Relaxed structures: P-3m1 ZrTe2(0001) on Fd-3m TiW(111) [bcc (111)]

4 cells of ZrTe2(0001) on 3 of TiW(111), with [2-1-10] along [1-21]; the film is strained by −2.6% and −2.6% in the plane and +2.2% along its normal. The learned potential PET-MAD placed the film on the substrate, for up to three pairs of terminations. DFT then relaxed up to 6 Å on each side of the interface, with the rest of the substrate held and the rest of the film rigid, and the same atoms of each slab alone.

The interface (16 Te, 24 Ti, 24 W and 8 Zr atoms), relaxed in r2SCAN+rVV10:
72
Lattice="0 7.7663 0 -6.7258 -3.8831 0 0 0 40.32" pbc="T T F"
W -4.483 -0.005 7.248
W -2.241 3.878 7.248
W 0.001 7.761 7.248
W -6.722 1.29 7.958
W -2.239 1.29 7.958
W -4.48 5.173 7.958
Ti -6.723 -1.298 8.645
Ti -4.481 2.585 8.645
Ti -2.24 6.468 8.645
Ti -4.484 -0.001 9.72
Ti -2.242 3.882 9.72
Ti 0 7.765 9.72
W -2.243 1.292 10.614
W -4.485 5.175 10.614
W -0.001 5.176 10.614
W -2.243 -1.295 11.52
W -4.485 2.588 11.52
W -0.001 2.588 11.52
Ti -4.484 0 12.426
Ti 0 0 12.426
Ti -2.242 3.883 12.426
Ti -4.484 -2.589 13.341
Ti -2.242 1.294 13.341
Ti 0 5.178 13.341
W -2.242 -1.294 14.257
W -4.484 2.589 14.257
W 0 2.589 14.257
W -4.484 0 15.172
W 0 0 15.172
W -2.242 3.883 15.172
Ti -6.723 1.294 16.026
Ti -4.485 -2.589 16.11
Ti -2.241 1.293 16.085
Ti -2.249 -1.278 16.998
Ti -4.466 2.588 16.999
Ti -0.013 2.577 16.997
W -6.692 -3.852 17.927
W -4.475 -0.041 17.928
W -2.285 3.899 17.927
W 0 5.18 18.569
W -4.484 -2.586 18.787
W -2.24 1.299 18.754
Ti -6.568 -0.94 19.792
Ti -4.861 2.553 19.788
Ti -2.017 6.168 19.788
Ti -3.696 0.125 20.669
Ti -0.482 0.618 20.664
Ti -2.53 3.159 20.668
Te -5.7 -0.681 22.521
Te -5.489 3.166 22.511
Te -2.194 5.303 22.517
Te -2.221 1.303 22.731
Zr -6.621 -2.65 24.471
Zr -3.437 -0.676 24.47
Zr -6.702 1.306 24.486
Zr -3.325 3.348 24.472
Te -1.131 -0.65 26.234
Te -4.453 1.334 26.233
Te -1.074 3.221 26.23
Te -4.462 5.186 26.322
Te -5.574 -0.622 29.428
Te -2.211 1.319 29.428
Te -5.574 3.261 29.428
Te -2.211 5.202 29.428
Zr -6.698 -2.576 31.244
Zr -3.335 -0.634 31.244
Zr -6.698 1.307 31.244
Zr -3.335 3.249 31.244
Te -4.453 -2.567 33.066
Te -1.09 -0.626 33.066
Te -4.453 1.316 33.066
Te -1.09 3.257 33.066

The strained slab of P-3m1 ZrTe2(0001) alone (16 Te and 8 Zr atoms), relaxed in r2SCAN+rVV10:
24
Lattice="0 7.7663 0 -6.7258 -3.8831 0 0 0 24" pbc="T T F"
Te -5.56 -0.633 6.726
Te -2.198 1.309 6.726
Te -5.561 3.251 6.726
Te -2.198 5.194 6.727
Zr -6.678 1.305 8.549
Zr -3.314 3.241 8.55
Zr -6.677 -2.579 8.55
Zr -3.315 -0.641 8.55
Te -4.439 1.311 10.367
Te -1.076 3.253 10.367
Te -4.438 5.193 10.369
Te -1.076 7.134 10.368
Te -5.554 -0.628 13.635
Te -2.191 1.314 13.635
Te -5.554 3.255 13.635
Te -2.191 5.197 13.635
Zr -6.678 -2.581 15.452
Zr -3.315 -0.64 15.452
Zr -6.678 1.302 15.452
Zr -3.315 3.243 15.452
Te -4.433 1.31 17.274
Te -1.07 3.251 17.274
Te -4.433 5.193 17.274
Te -1.07 7.135 17.274

The interface (16 Te, 24 Ti, 24 W and 8 Zr atoms), relaxed in r2SCAN+rVV10:
72
Lattice="0 7.7663 0 -6.7258 -3.8831 0 0 0 40.32" pbc="T T F"
Ti -4.48 -0.002 7.13
Ti -6.722 3.881 7.13
Ti -2.238 3.881 7.13
W -6.721 1.287 8.128
W -2.237 1.287 8.128
W -4.479 5.17 8.128
W -6.722 -1.299 8.823
W -4.48 2.584 8.823
W -2.239 6.467 8.823
Ti -4.484 0 9.798
Ti 0 0 9.798
Ti -2.242 3.883 9.798
Ti -4.484 -2.589 10.741
Ti -2.242 1.294 10.741
Ti 0 5.177 10.741
W -2.243 -1.295 11.634
W -4.484 2.588 11.634
W -0.001 2.588 11.634
W -4.484 0 12.543
W 0 0 12.543
W -2.242 3.883 12.543
Ti -4.484 -2.589 13.459
Ti -2.242 1.294 13.459
Ti 0 5.178 13.459
Ti -2.242 -1.294 14.374
Ti -4.484 2.589 14.374
Ti 0 2.589 14.374
W -4.484 0 15.289
W 0 0 15.289
W -2.242 3.883 15.289
W -4.486 -2.584 16.196
W -6.716 1.295 16.197
W -2.242 1.288 16.197
Ti -6.713 -1.303 17.091
Ti -2.241 -1.281 17.09
Ti -4.495 2.584 17.088
Ti -2.243 3.885 17.95
Ti -4.485 0.003 18.089
Ti -0.001 0.002 18.093
W -2.241 1.3 18.978
W -4.478 5.177 18.978
W -0.001 5.174 18.98
W -6.699 -1.308 19.747
W -2.241 -1.264 19.743
W -4.508 2.577 19.745
Ti -2.24 3.884 20.429
Ti -6.722 -3.882 20.821
Ti -4.48 0.006 20.884
Te -5.708 -1.88 22.565
Te -2.231 -0.12 22.565
Te -5.489 2.014 22.569
Te -2.23 3.892 23.015
Zr -6.72 -3.877 24.462
Zr -3.433 -1.872 24.607
Zr -6.622 0.035 24.607
Zr -3.367 1.849 24.603
Te -1.081 1.937 26.329
Te -4.502 3.865 26.324
Te -1.118 5.86 26.324
Te -4.474 0.008 26.46
Te -5.589 -1.92 29.528
Te -2.226 0.021 29.528
Te -5.589 1.963 29.528
Te -2.226 3.904 29.528
Zr -6.713 -3.874 31.344
Zr -3.35 -1.932 31.344
Zr -6.713 0.009 31.344
Zr -3.35 1.951 31.344
Te -4.469 0.018 33.166
Te -1.106 1.959 33.166
Te -4.469 3.901 33.166
Te -1.106 5.842 33.166

The interface (16 Te, 24 Ti, 24 W and 8 Zr atoms), relaxed in r2SCAN+rVV10:
72
Lattice="0 7.7663 0 -6.7258 -3.8831 0 0 0 40.32" pbc="T T F"
Ti -4.489 2.585 7.199
Ti -0.005 2.585 7.199
Ti -2.247 6.468 7.199
Ti -4.483 -0.003 8.064
Ti -6.725 3.88 8.064
Ti -2.241 3.88 8.064
W -6.722 1.294 8.816
W -2.238 1.294 8.816
W -4.48 5.177 8.816
W -2.243 -1.295 9.775
W -4.485 2.588 9.775
W -0.001 2.588 9.775
Ti -4.486 -0.001 10.717
Ti -0.002 -0.001 10.717
Ti -2.244 3.882 10.717
Ti -4.484 -2.589 11.626
Ti -2.242 1.294 11.626
Ti 0 5.178 11.626
W -2.242 -1.294 12.524
W -4.484 2.589 12.524
W 0 2.589 12.524
W -4.484 0 13.439
W 0 0 13.439
W -2.242 3.883 13.439
Ti -4.484 -2.589 14.355
Ti -2.242 1.294 14.355
Ti 0 5.178 14.355
Ti -2.242 -1.294 15.27
Ti -4.484 2.589 15.27
Ti 0 2.589 15.27
W -4.481 0.006 16.198
W -6.723 3.877 16.198
W -2.249 3.884 16.199
W -6.721 1.307 17.089
W -2.256 1.292 17.089
W -4.474 5.165 17.09
Ti 0.001 2.587 17.864
Ti -2.243 -1.293 18.015
Ti -4.486 2.587 18.039
Ti -4.511 -0.015 19.017
Ti -0.002 0.029 19.017
Ti -2.217 3.869 19.015
W -6.719 1.311 19.776
W -2.26 1.295 19.773
W -4.475 5.16 19.776
W -6.725 -1.294 20.322
W -2.246 -1.291 20.555
W -4.487 2.586 20.663
Te -3.307 0.628 22.493
Te -3.377 4.586 22.492
Te -0.047 6.426 22.491
Te -0.001 2.585 22.918
Zr -4.488 2.584 24.355
Zr -4.401 -1.293 24.544
Zr -1.161 0.567 24.544
Zr -1.165 4.598 24.545
Te -5.592 0.686 26.246
Te -2.288 2.576 26.242
Te -5.577 4.492 26.244
Te -2.244 6.467 26.401
Te -6.722 -1.288 29.466
Te -3.359 0.653 29.466
Te -6.722 2.595 29.466
Te -3.359 4.537 29.466
Zr -4.483 -1.3 31.283
Zr -1.12 0.641 31.283
Zr -4.483 2.583 31.283
Zr -1.12 4.525 31.283
Te -5.602 -3.233 33.105
Te -2.239 -1.292 33.105
Te -5.602 0.65 33.105
Te -2.239 2.591 33.105
